Relaxed structures from a DFT study of these cases:
- an O vacancy with 2 N in place of 2 O beside it near the interface of amorphous Al2O3 on bixbyite In2O3(001)
- an O vacancy near the interface of amorphous Al2O3 on bixbyite In2O3(001)

They can include metastable forms and reference structures, such as a clean host or a free molecule. Learned potentials proposed many of the starting structures, and made any amorphous part.

A periodic cell (Al44In48N2O135), relaxed in r2SCAN:
229
Lattice="10.1571 0 0 0 10.1571 0 0 0 26.5713" pbc="T T T"
O 1.56 1.066 0.005
O 9.566 3.176 0.002
O 6.546 4.009 0.141
O 1.932 4.514 0.189
O 3.859 9.408 0.347
In 2.64 7.713 0.92
In 0.084 4.944 1.03
In 7.581 7.718 1.145
In 0.197 9.783 1.078
In 7.871 2.669 1.151
In 2.703 2.807 1.189
In 5.3 5.402 1.197
In 5.256 0.536 1.265
O 9.313 1.218 2.107
O 1.181 6.415 2.137
O 6.305 9.082 2.141
O 4.192 4.016 2.225
O 3.989 6.777 2.314
O 1.719 9.141 2.418
O 3.652 1.341 2.541
O 8.756 4.136 2.484
O 6.756 6.308 2.51
O 9.061 8.632 2.471
O 6.494 1.722 2.638
O 1.38 3.63 2.651
In 7.833 0.119 3.328
In 2.65 5.245 3.305
In 0.498 7.765 3.65
In 9.989 2.688 3.671
In 5.507 7.751 3.655
In 4.925 2.692 3.755
In 2.663 0.17 3.98
In 7.809 5.247 4.043
O 1.369 1.74 4.831
O 6.456 3.706 4.823
O 9.12 6.835 4.805
O 4.023 8.754 4.753
O 8.755 1.294 4.869
O 3.677 4.177 4.9
O 1.757 6.386 4.884
O 6.799 9.211 4.856
O 6.345 6.475 5.233
O 1.266 9.141 5.216
O 4.112 1.366 5.277
O 9.235 4.066 5.258
In 0.181 0.545 6.219
In 7.805 2.74 6.22
In 2.714 2.753 6.218
In 5.244 4.947 6.226
In 0.184 5.626 6.222
In 2.704 7.825 6.215
In 7.78 7.824 6.206
In 5.262 10.015 6.2
O 6.365 1.421 7.186
O 1.314 4.112 7.204
O 4.15 6.508 7.209
O 9.208 9.178 7.176
O 3.681 9.267 7.55
O 1.753 1.341 7.578
O 9.154 1.79 7.64
O 6.844 4.198 7.555
O 8.777 6.431 7.553
O 6.455 8.817 7.632
O 4.064 3.733 7.662
O 1.38 6.878 7.654
In 7.79 0.241 8.408
In 2.745 5.325 8.432
In 0.544 2.774 8.748
In 10.007 7.878 8.745
In 5.634 2.807 8.767
In 4.91 7.884 8.764
In 2.746 0.263 9.102
In 7.815 5.333 9.085
O 9.176 3.76 9.844
O 6.86 1.406 9.946
O 4.072 1.859 9.905
O 6.487 6.936 9.854
O 1.389 8.855 9.884
O 8.801 9.326 9.943
O 1.773 4.227 9.966
O 3.699 6.489 9.991
O 1.32 1.465 10.349
O 6.426 4.178 10.33
O 9.256 6.538 10.313
O 4.157 9.274 10.343
In 5.25 0.712 11.326
In 2.741 2.815 11.325
In 7.868 2.82 11.278
In 0.206 4.989 11.269
In 5.34 5.758 11.311
In 2.728 7.936 11.296
In 7.835 7.894 11.273
In 0.211 10.098 11.311
O 6.421 9.334 12.146
O 4.183 4.233 12.162
O 1.301 6.54 12.319
O 9.293 1.497 12.393
O 8.82 4.272 12.588
O 6.524 1.935 12.68
O 1.389 3.762 12.709
O 6.831 6.59 12.676
O 9.197 8.852 12.655
O 1.766 9.308 12.691
O 3.71 1.514 12.79
O 4.055 7.056 12.756
In 7.825 0.259 13.421
In 2.767 5.384 13.404
In 5.545 8.13 13.711
In 5.029 3.038 13.801
In 0.474 7.798 13.824
In 10.132 2.827 13.943
In 7.927 5.3 14.161
In 2.652 0.264 14.251
O 3.51 4.112 14.82
O 6.022 5.01 14.847
O 7.043 9.02 14.813
O 4.493 9.691 14.802
O 8.929 6.985 14.877
O 1.165 1.445 15.137
O 8.831 0.864 15.241
O 2.06 6.323 15.229
N 8.979 3.751 15.519
O 1.187 8.902 15.477
N 6.091 2.284 15.588
Al 7.922 2.196 15.949
Al 8.021 8.122 15.906
Al 5.004 0.775 16.039
Al 0.076 0.075 16.144
Al 5.936 4.055 16.303
Al 2.988 4.906 16.317
O 3.429 1.403 16.456
O 1.485 3.908 16.515
Al 1.642 7.263 16.703
Al 1.883 2.139 16.817
Al 10.061 4.676 16.815
O 9.121 8.985 16.965
O 6.859 7.517 17.124
O 4.447 4.055 17.214
O 0.084 6.433 17.229
O 7.311 4.704 17.403
O 5.771 10.127 17.39
O 0.626 1.035 17.57
O 2.973 6.217 17.585
O 7.715 1.979 17.725
O 1.362 8.475 18.023
Al 7.278 6.246 18.261
Al 5.827 8.545 18.251
Al 9.774 8.037 18.373
O 9.74 4.026 18.524
O 2.31 2.788 18.599
Al 8.036 3.488 18.566
Al 6.629 0.861 18.716
Al 4.037 3.138 18.652
O 4.189 8.24 18.802
O 5.816 6.359 19.163
Al 0.689 0.654 19.317
Al 3.859 6.383 19.251
O 8.6 6.901 19.338
Al 2.577 8.716 19.253
O 4.981 1.759 19.394
O 6.866 9.341 19.431
Al 1.029 3.562 19.573
O 9.698 9.435 19.661
O 2.393 0.222 19.782
O 6.844 3.818 19.77
O 4.141 4.508 19.757
O 2.257 7.222 20.11
O 7.63 1.343 20.182
O 0.191 2.114 20.236
Al 5.842 5.208 20.611
O 1.773 4.695 20.702
Al 8.176 9.786 20.679
Al 3.895 0.952 20.788
Al 6.431 2.497 20.989
O 4.4 6.334 21.195
Al 8.42 6.77 21.18
Al 1.528 6.319 21.43
O 3.037 2.38 21.529
Al 3.577 4.167 21.522
Al 9.25 2.206 21.689
O 7.216 5.648 21.672
O 5.479 1.161 21.785
O 5.39 3.879 21.829
O 7.763 8.344 21.772
O 3.701 9.444 21.781
O 9.95 6.168 21.894
O 9.123 0.462 22.077
O 7.737 2.926 22.145
Al 3.98 7.685 22.215
O 0.176 3.353 22.585
O 2.331 7.269 22.748
Al 1.861 2.759 22.944
O 1.449 0.895 22.963
Al 6.87 4.198 23.1
O 2.798 4.402 23.114
Al 2.902 10.1 23.208
Al 9.91 4.965 23.337
Al 10.136 0.004 23.436
Al 6.885 8.276 23.367
Al 5.674 1.148 23.526
O 5.17 7.732 23.54
O 0.085 8.491 23.943
O 6.854 9.992 24.016
O 8.391 4.68 24.119
O 4.051 0.875 24.15
O 6.126 2.696 24.194
O 6.076 5.372 24.164
O 7.917 7.356 24.429
O 0.854 5.806 24.469
Al 1.718 7.598 24.485
O 2.472 9.255 24.638
O 1.669 2.963 24.713
O 9.461 0.984 24.812
Al 4.821 6.348 24.919
Al 2.396 4.742 25.021
Al 7.464 5.769 25.254
Al 7.886 0.314 25.405
O 3.114 6.751 25.356
Al 9.419 7.737 25.399
Al 0.431 2.157 25.633
O 4.19 4.585 25.579
Al 5.306 3.216 25.655
Al 3.185 0.398 25.761
O 6.031 6.738 26.287
O 0.853 8.006 26.317
O 8.585 9.107 26.321
O 6.915 1.156 26.54
O 4.213 1.948 26.45
O 8.778 6.304 26.523

A periodic cell (Al44In48N2O135), relaxed in r2SCAN:
229
Lattice="10.1571 0 0 0 10.1571 0 0 0 26.5713" pbc="T T T"
O 6.506 4.054 0.114
O 1.969 4.517 0.276
O 3.888 9.483 0.348
In 2.684 7.783 0.951
In 7.886 2.712 1.113
In 0.093 4.973 1.082
In 7.604 7.766 1.139
In 0.216 9.841 1.063
In 5.295 0.59 1.247
In 2.712 2.794 1.243
In 5.347 5.45 1.253
O 9.322 1.258 2.084
O 1.202 6.454 2.139
O 6.314 9.114 2.126
O 4.206 4.049 2.224
O 4.009 6.809 2.337
O 1.724 9.185 2.408
O 3.668 1.352 2.545
O 8.742 4.156 2.474
O 6.792 6.358 2.517
O 9.076 8.676 2.462
O 6.507 1.763 2.619
O 1.373 3.652 2.681
In 7.83 0.144 3.317
In 2.655 5.267 3.317
In 0.483 7.783 3.649
In 9.974 2.699 3.679
In 5.515 7.788 3.664
In 4.92 2.7 3.763
In 2.657 0.179 3.99
In 7.793 5.254 4.053
O 1.347 1.731 4.827
O 6.441 3.716 4.811
O 9.102 6.841 4.796
O 3.997 8.752 4.754
O 6.785 9.222 4.843
O 8.739 1.301 4.856
O 3.656 4.168 4.899
O 1.728 6.385 4.882
O 6.314 6.473 5.226
O 1.242 9.139 5.204
O 4.085 1.366 5.271
O 9.209 4.066 5.252
In 0.148 0.529 6.217
In 2.679 2.739 6.222
In 7.772 2.737 6.219
In 5.214 4.94 6.231
In 0.15 5.623 6.225
In 2.663 7.812 6.22
In 7.748 7.815 6.2
In 5.217 9.999 6.2
O 6.326 1.406 7.144
O 1.264 4.086 7.198
O 4.094 6.48 7.201
O 9.176 9.154 7.168
O 6.796 4.176 7.538
O 8.721 6.406 7.545
O 3.624 9.248 7.542
O 1.704 1.319 7.578
O 9.111 1.766 7.621
O 6.398 8.788 7.607
O 4.015 3.71 7.656
O 1.327 6.856 7.654
In 7.743 0.208 8.372
In 2.678 5.282 8.432
In 4.851 7.845 8.75
In 0.487 2.742 8.751
In 5.564 2.755 8.752
In 9.932 7.831 8.767
In 2.644 0.202 9.11
In 7.746 5.318 9.088
O 9.104 3.721 9.825
O 6.79 1.335 9.883
O 3.981 1.785 9.883
O 6.403 6.911 9.852
O 1.297 8.809 9.895
O 8.694 9.273 9.929
O 1.705 4.17 9.976
O 3.625 6.423 9.974
O 6.346 4.14 10.267
O 9.172 6.501 10.332
O 4.067 9.192 10.316
O 1.204 1.407 10.366
In 7.788 2.776 11.239
In 5.185 0.598 11.268
In 2.667 2.73 11.331
In 0.121 4.926 11.28
In 5.245 5.665 11.285
In 2.652 7.847 11.28
In 7.702 7.889 11.306
In 0.036 10.068 11.325
O 4.111 4.119 12.171
O 1.23 6.45 12.335
O 6.252 9.245 12.287
O 9.107 1.431 12.449
O 6.322 1.971 12.462
O 8.74 4.206 12.575
O 6.776 6.444 12.608
O 1.627 9.2 12.633
O 1.313 3.658 12.739
O 3.992 6.969 12.742
O 9.037 8.846 12.668
O 3.6 1.34 12.776
In 2.719 5.288 13.391
In 7.48 0.34 13.605
In 0.324 7.769 13.74
In 4.892 2.76 13.86
In 5.52 7.83 13.9
In 10.055 2.687 13.958
In 7.834 5.264 14.119
In 2.61 0.018 14.151
O 3.574 4.052 14.807
O 8.9 6.916 14.838
O 6.976 8.898 14.927
O 4.286 9.43 15.03
N 6.191 1.632 15.138
O 6.004 5.867 15.082
O 1.345 1.337 15.171
O 8.931 0.875 15.286
O 2.157 6.258 15.258
N 8.829 3.703 15.45
O 1.087 8.775 15.462
Al 7.788 2.134 15.884
Al 8.048 8.027 15.947
Al 5.025 0.52 16.106
Al 0.109 0.032 16.16
Al 2.955 4.879 16.267
O 1.434 3.824 16.376
Al 9.986 4.588 16.709
Al 5.991 5.373 16.72
Al 1.518 7.161 16.684
O 3.76 1.685 16.781
Al 1.987 2.102 16.781
O 9.115 8.955 17.039
O 4.647 4.338 17.122
O 10.103 6.332 17.138
O 6.932 7.319 17.195
O 7.511 4.863 17.491
O 5.724 9.891 17.526
O 0.75 0.979 17.568
O 7.501 1.991 17.643
O 2.691 6.027 17.673
O 1.424 8.388 18.045
Al 4.163 3.029 18.337
O 9.724 3.909 18.413
O 2.374 2.843 18.5
Al 8.002 3.434 18.505
Al 7.777 6.327 18.452
Al 9.873 8.237 18.514
Al 5.874 8.269 18.516
Al 6.612 0.765 18.721
O 4.175 7.937 18.865
Al 0.844 0.738 19.331
O 6.293 6.535 19.344
Al 2.65 8.653 19.3
O 5.075 1.76 19.383
Al 1.063 3.614 19.396
Al 3.271 6.064 19.394
O 8.975 7.017 19.536
O 6.947 9.302 19.525
O 4.264 4.431 19.61
O 2.53 0.216 19.729
O 9.808 9.591 19.704
O 6.923 3.86 19.767
O 7.718 1.376 20.122
O 0.325 2.19 20.228
O 1.863 4.91 20.262
O 2.176 7.321 20.338
Al 5.941 5.276 20.569
Al 8.257 9.824 20.716
Al 3.979 0.974 20.756
Al 6.48 2.523 20.938
O 4.332 6.224 21.153
Al 8.575 6.783 21.338
Al 3.718 4.152 21.38
O 3.114 2.413 21.512
Al 9.273 2.244 21.615
O 7.309 5.661 21.727
Al 1.685 6.146 21.672
O 5.552 1.179 21.761
O 5.457 3.913 21.801
O 7.892 8.37 21.838
O 3.767 9.465 21.77
O 10.069 6.101 22.036
O 9.18 0.52 22.082
O 7.764 2.932 22.124
Al 4.004 7.678 22.151
O 0.166 3.368 22.545
O 2.534 4.633 22.661
Al 1.857 2.833 22.825
O 2.438 7.312 22.884
O 1.517 0.951 22.954
Al 6.938 4.228 23.084
Al 2.966 10.13 23.198
Al 0.042 0.059 23.436
Al 9.969 4.929 23.432
Al 6.933 8.291 23.377
Al 5.743 1.178 23.503
O 5.218 7.72 23.476
O 0.128 8.543 23.957
O 6.905 10.013 24.012
O 4.122 0.909 24.134
O 6.175 2.725 24.176
O 8.435 4.664 24.178
O 6.129 5.387 24.169
O 7.956 7.362 24.445
O 1.698 3.135 24.611
O 0.885 5.847 24.569
Al 1.776 7.694 24.553
O 2.502 9.347 24.66
O 9.523 1.045 24.809
Al 4.838 6.363 24.884
Al 2.347 4.856 25.166
O 4.124 4.592 25.314
Al 7.489 5.778 25.278
Al 7.944 0.359 25.388
Al 9.456 7.765 25.402
O 3.151 6.816 25.47
Al 0.494 2.255 25.585
Al 5.287 3.282 25.582
Al 3.24 0.477 25.75
O 6.028 6.746 26.285
O 0.886 8.07 26.329
O 8.62 9.146 26.308
O 4.238 2.021 26.436
O 1.612 1.173 26.539
O 6.963 1.188 26.525
O 8.801 6.339 26.549
O 9.609 3.239 26.553

A periodic cell (Al44In48N2O135), relaxed in r2SCAN:
229
Lattice="10.1571 0 0 0 10.1571 0 0 0 26.5713" pbc="T T T"
O 6.506 4.052 0.115
O 1.976 4.515 0.275
O 3.893 9.486 0.342
In 2.689 7.786 0.955
In 7.888 2.711 1.116
In 0.098 4.97 1.087
In 7.612 7.769 1.141
In 0.221 9.846 1.065
In 5.3 0.589 1.246
In 2.717 2.793 1.245
In 5.357 5.448 1.26
O 9.323 1.258 2.082
O 1.209 6.454 2.134
O 6.317 9.111 2.123
O 4.21 4.046 2.224
O 4.015 6.806 2.334
O 1.728 9.183 2.405
O 3.669 1.347 2.542
O 8.744 4.154 2.473
O 6.801 6.357 2.518
O 9.083 8.677 2.461
O 6.509 1.759 2.617
O 1.372 3.651 2.678
In 7.83 0.139 3.319
In 2.66 5.262 3.318
In 0.484 7.775 3.65
In 9.977 2.694 3.683
In 5.519 7.783 3.667
In 4.92 2.691 3.765
In 2.66 0.171 3.992
In 7.792 5.245 4.057
O 1.346 1.72 4.825
O 6.442 3.705 4.809
O 9.102 6.831 4.793
O 3.996 8.74 4.752
O 6.786 9.211 4.842
O 8.741 1.292 4.853
O 3.654 4.155 4.897
O 1.726 6.374 4.879
O 6.312 6.46 5.225
O 1.243 9.129 5.2
O 4.085 1.353 5.27
O 9.206 4.054 5.25
In 0.146 0.513 6.217
In 2.675 2.724 6.224
In 7.77 2.721 6.221
In 5.212 4.926 6.233
In 0.147 5.609 6.226
In 2.661 7.797 6.22
In 7.746 7.8 6.204
In 5.214 9.982 6.204
O 6.326 1.387 7.14
O 1.258 4.068 7.196
O 4.088 6.463 7.195
O 9.176 9.136 7.166
O 6.789 4.155 7.534
O 8.717 6.386 7.542
O 3.621 9.229 7.542
O 1.701 1.298 7.578
O 9.107 1.746 7.617
O 6.393 8.768 7.608
O 4.011 3.691 7.654
O 1.323 6.841 7.65
In 7.742 0.185 8.376
In 2.67 5.261 8.432
In 5.552 2.724 8.75
In 0.482 2.717 8.754
In 4.845 7.821 8.754
In 9.93 7.811 8.771
In 2.635 0.175 9.114
In 7.74 5.292 9.084
O 9.092 3.693 9.82
O 6.395 6.876 9.845
O 6.774 1.303 9.878
O 3.97 1.756 9.884
O 1.296 8.781 9.908
O 8.699 9.249 9.93
O 1.7 4.139 9.973
O 3.614 6.402 9.964
O 6.334 4.107 10.257
O 9.167 6.472 10.323
O 4.061 9.165 10.317
O 1.192 1.377 10.367
In 7.769 2.739 11.23
In 5.169 0.568 11.279
In 2.655 2.69 11.34
In 0.117 4.9 11.271
In 5.224 5.617 11.274
In 2.651 7.829 11.3
In 7.701 7.858 11.296
In 0.047 10.03 11.347
O 4.099 4.066 12.179
O 1.221 6.423 12.329
O 6.255 9.203 12.265
O 9.079 1.388 12.432
O 6.302 1.945 12.463
O 8.735 4.168 12.56
O 6.774 6.399 12.59
O 1.298 3.634 12.734
O 3.989 6.888 12.707
O 9.038 8.801 12.669
O 1.643 9.181 12.677
O 3.577 1.298 12.791
In 2.704 5.248 13.381
In 7.463 0.29 13.593
In 0.336 7.742 13.747
In 4.852 2.698 13.885
In 10.005 2.662 13.922
In 5.516 7.76 13.867
In 7.827 5.232 14.099
In 2.613 0.024 14.246
O 3.575 4.046 14.827
O 8.898 6.879 14.836
O 6.957 8.85 14.922
O 4.298 9.216 14.926
O 1.163 1.304 15.088
N 6.15 1.547 15.121
O 6.001 5.806 15.07
O 2.099 6.22 15.248
O 8.832 0.804 15.305
N 8.778 3.659 15.435
O 1.064 8.747 15.492
Al 7.729 2.091 15.866
Al 8.035 7.989 15.937
Al 5.008 0.335 15.993
Al 0.052 0.015 16.136
O 3.523 1.302 16.303
Al 2.901 4.847 16.258
O 1.394 3.78 16.35
Al 1.954 2.035 16.668
Al 9.942 4.548 16.686
Al 6.006 5.32 16.703
Al 1.483 7.143 16.671
O 9.09 8.917 17.045
O 4.678 4.263 17.144
O 10.083 6.288 17.141
O 6.912 7.282 17.191
O 0.728 0.966 17.543
O 7.522 4.842 17.504
O 5.669 9.852 17.515
O 7.449 1.987 17.628
O 2.691 5.993 17.659
O 1.414 8.355 18.056
O 2.469 2.822 18.403
O 9.728 3.855 18.395
Al 7.785 6.314 18.45
Al 4.213 3.186 18.498
Al 7.997 3.399 18.513
Al 5.865 8.246 18.515
Al 9.863 8.232 18.515
Al 6.567 0.762 18.682
O 4.161 7.888 18.871
Al 0.837 0.721 19.302
O 5.036 1.774 19.341
Al 1.114 3.594 19.328
Al 2.647 8.654 19.293
Al 3.255 6.103 19.385
O 6.319 6.555 19.375
O 8.979 7.014 19.538
O 6.916 9.322 19.517
O 2.529 0.215 19.717
O 4.282 4.518 19.67
O 9.794 9.594 19.692
O 6.902 3.868 19.762
O 7.712 1.398 20.087
O 0.377 2.187 20.205
O 1.861 4.911 20.223
O 2.178 7.328 20.344
Al 5.966 5.316 20.607
Al 3.972 0.991 20.749
Al 8.243 9.842 20.698
Al 6.513 2.539 20.95
O 4.356 6.244 21.218
Al 8.589 6.801 21.339
Al 3.753 4.205 21.441
O 3.135 2.453 21.502
Al 9.311 2.26 21.595
O 5.558 1.201 21.741
O 7.34 5.667 21.744
Al 1.687 6.154 21.666
O 5.485 3.928 21.82
O 7.89 8.387 21.828
O 3.773 9.484 21.77
O 10.079 6.117 22.039
O 9.188 0.537 22.056
O 7.798 2.942 22.119
Al 4.011 7.701 22.182
O 0.181 3.389 22.526
O 2.525 4.661 22.66
Al 1.863 2.848 22.815
O 1.521 0.968 22.936
O 2.434 7.332 22.884
Al 6.965 4.231 23.099
Al 2.966 10.147 23.195
Al 0.041 0.074 23.421
Al 9.982 4.943 23.432
Al 6.944 8.305 23.378
Al 5.749 1.188 23.491
O 5.228 7.744 23.5
O 0.131 8.562 23.952
O 6.916 10.029 24
O 4.126 0.928 24.123
O 6.19 2.731 24.171
O 8.452 4.669 24.186
O 6.145 5.397 24.17
O 7.967 7.372 24.44
O 1.699 3.15 24.599
O 0.891 5.862 24.572
Al 1.781 7.707 24.555
O 2.51 9.361 24.655
O 9.527 1.061 24.794
Al 4.85 6.369 24.891
Al 2.353 4.871 25.172
O 4.13 4.594 25.295
Al 7.502 5.791 25.281
Al 7.951 0.372 25.383
Al 9.464 7.78 25.401
O 3.158 6.82 25.469
Al 0.5 2.266 25.58
Al 5.293 3.283 25.579
Al 3.246 0.486 25.749
O 6.038 6.746 26.289
O 0.895 8.081 26.322
O 8.627 9.158 26.305
O 4.242 2.024 26.43
O 1.617 1.181 26.531
O 6.964 1.194 26.518
O 8.81 6.35 26.548
O 9.612 3.242 26.552

A periodic cell (Al44In48N2O135, charge +1, net moment 1 μB), relaxed in r2SCAN:
229
Lattice="10.1571 0 0 0 10.1571 0 0 0 26.5713" pbc="T T T"
O 6.514 4.078 0.108
O 1.975 4.533 0.285
O 3.895 9.5 0.35
In 2.692 7.799 0.956
In 7.894 2.731 1.115
In 0.099 4.993 1.087
In 0.226 9.857 1.069
In 2.722 2.81 1.249
In 7.615 7.786 1.151
In 5.305 0.604 1.252
In 5.363 5.468 1.266
O 9.333 1.276 2.089
O 1.217 6.47 2.142
O 6.326 9.132 2.14
O 4.222 4.063 2.228
O 4.024 6.827 2.346
O 1.739 9.202 2.414
O 8.757 4.169 2.481
O 6.809 6.372 2.529
O 9.091 8.693 2.471
O 3.686 1.37 2.552
O 6.524 1.78 2.623
O 1.391 3.668 2.691
In 7.846 0.161 3.321
In 2.675 5.282 3.315
In 9.995 2.708 3.68
In 0.505 7.801 3.651
In 5.536 7.8 3.672
In 4.944 2.717 3.764
In 2.685 0.191 3.993
In 7.818 5.266 4.06
O 1.374 1.742 4.832
O 6.468 3.722 4.831
O 9.131 6.851 4.801
O 4.029 8.77 4.766
O 8.764 1.309 4.867
O 3.685 4.185 4.904
O 1.76 6.4 4.885
O 6.813 9.236 4.859
O 6.346 6.485 5.239
O 1.276 9.149 5.214
O 4.127 1.379 5.282
O 9.234 4.072 5.26
In 0.181 0.539 6.216
In 7.805 2.739 6.225
In 2.714 2.752 6.215
In 5.246 4.95 6.232
In 0.187 5.629 6.214
In 2.703 7.824 6.216
In 7.781 7.827 6.204
In 5.258 10.014 6.209
O 6.365 1.411 7.195
O 1.302 4.098 7.199
O 4.138 6.496 7.207
O 9.208 9.168 7.172
O 8.762 6.411 7.546
O 1.75 1.327 7.578
O 9.144 1.77 7.637
O 6.827 4.175 7.559
O 6.446 8.802 7.636
O 3.676 9.255 7.555
O 4.056 3.718 7.666
O 1.373 6.864 7.651
In 7.782 0.222 8.403
In 2.725 5.298 8.42
In 0.536 2.747 8.74
In 9.986 7.845 8.734
In 5.609 2.771 8.765
In 4.897 7.858 8.759
In 2.722 0.228 9.101
In 7.803 5.295 9.076
O 9.15 3.71 9.835
O 4.053 1.814 9.914
O 6.452 6.88 9.85
O 1.362 8.817 9.879
O 8.767 9.282 9.932
O 6.829 1.355 9.964
O 1.765 4.182 9.966
O 3.673 6.443 9.976
O 6.404 4.125 10.326
O 9.23 6.496 10.306
O 4.126 9.226 10.349
O 1.291 1.42 10.351
In 0.184 4.934 11.24
In 7.792 7.841 11.245
In 5.222 0.658 11.332
In 2.716 2.752 11.327
In 7.833 2.765 11.275
In 5.286 5.676 11.281
In 2.696 7.878 11.278
In 0.168 10.05 11.289
O 4.162 4.144 12.19
O 6.373 9.261 12.159
O 1.259 6.479 12.308
O 9.24 1.424 12.389
O 8.808 4.213 12.555
O 9.14 8.8 12.628
O 6.493 1.89 12.721
O 1.356 3.691 12.707
O 6.79 6.503 12.661
O 4.018 6.952 12.717
O 1.705 9.231 12.678
O 3.677 1.415 12.807
In 7.779 0.166 13.424
In 2.72 5.322 13.38
In 5.523 8.001 13.689
In 0.415 7.748 13.785
In 10.088 2.74 13.91
In 4.932 2.95 13.874
In 7.92 5.257 14.091
In 2.614 0.161 14.22
O 3.443 4.051 14.821
O 8.855 6.972 14.812
O 4.315 9.327 14.829
O 6.034 4.901 14.868
O 6.954 8.965 14.864
O 1.115 1.332 15.1
O 8.789 0.769 15.25
O 2.01 6.232 15.236
N 6.023 1.773 15.328
N 8.837 3.633 15.435
O 1.078 8.778 15.501
Al 7.809 2.092 15.863
Al 8 8.076 15.931
Al 4.921 0.344 16.028
Al 0.044 0.01 16.136
O 3.424 1.242 16.328
Al 2.814 4.828 16.267
O 1.359 3.76 16.414
Al 5.993 4.586 16.528
Al 1.891 2.027 16.731
Al 9.912 4.518 16.737
Al 1.441 7.132 16.699
O 9.086 8.962 17.024
O 4.516 3.998 17.147
O 10.047 6.258 17.111
O 6.931 7.383 17.16
O 7.447 4.748 17.491
O 5.631 9.856 17.493
O 0.65 0.964 17.557
O 7.38 1.991 17.591
O 2.682 5.987 17.644
O 1.346 8.334 18.073
O 9.669 3.833 18.436
Al 7.659 6.288 18.355
O 2.355 2.75 18.48
Al 5.827 8.225 18.495
Al 9.782 8.234 18.517
Al 4.08 3.107 18.603
Al 7.969 3.314 18.61
Al 6.495 0.757 18.686
O 4.109 7.911 18.854
Al 0.783 0.721 19.327
O 6.246 6.552 19.339
Al 2.593 8.653 19.298
O 4.957 1.715 19.354
Al 1.041 3.588 19.392
Al 3.235 6.113 19.388
O 8.881 6.985 19.472
O 6.846 9.339 19.524
O 2.464 0.203 19.742
O 4.217 4.501 19.678
O 9.728 9.592 19.697
O 6.817 3.867 19.764
O 7.663 1.445 20.027
O 0.31 2.177 20.248
O 1.802 4.92 20.228
O 2.149 7.325 20.348
Al 5.928 5.33 20.599
Al 8.186 9.854 20.698
Al 3.939 0.961 20.786
Al 6.479 2.553 20.978
O 4.328 6.252 21.205
Al 8.548 6.799 21.292
O 3.115 2.451 21.515
Al 3.731 4.21 21.464
Al 9.304 2.272 21.664
O 7.303 5.673 21.728
Al 1.652 6.164 21.669
O 5.55 1.199 21.753
O 5.456 3.938 21.835
O 7.858 8.386 21.814
O 3.745 9.491 21.785
O 10.039 6.132 22.027
O 9.129 0.545 22.067
O 7.781 2.965 22.112
Al 3.988 7.704 22.188
O 0.171 3.406 22.565
O 2.502 4.67 22.666
Al 1.853 2.854 22.84
O 1.486 0.969 22.936
O 2.41 7.34 22.887
Al 6.943 4.252 23.103
Al 2.933 10.15 23.213
Al 0.006 0.073 23.424
Al 9.953 4.974 23.439
Al 6.929 8.305 23.38
Al 5.729 1.188 23.509
O 5.208 7.75 23.499
O 0.114 8.567 23.959
O 6.898 10.031 24.012
O 4.099 0.939 24.125
O 6.177 2.738 24.171
O 8.428 4.681 24.188
O 6.127 5.413 24.175
O 7.952 7.38 24.449
O 1.71 3.146 24.619
O 0.877 5.869 24.575
Al 1.764 7.714 24.566
O 2.491 9.368 24.675
O 9.512 1.072 24.797
Al 4.836 6.383 24.899
Al 2.345 4.879 25.179
O 4.122 4.607 25.302
Al 7.483 5.797 25.295
Al 7.938 0.38 25.392
Al 9.448 7.789 25.41
O 3.144 6.831 25.474
Al 0.494 2.271 25.589
Al 5.289 3.3 25.583
Al 3.239 0.498 25.761
O 6.027 6.765 26.296
O 0.883 8.086 26.333
O 8.619 9.171 26.315
O 4.242 2.037 26.437
O 1.611 1.189 26.545
O 6.96 1.214 26.525
O 9.614 3.26 26.555
O 8.8 6.36 26.556
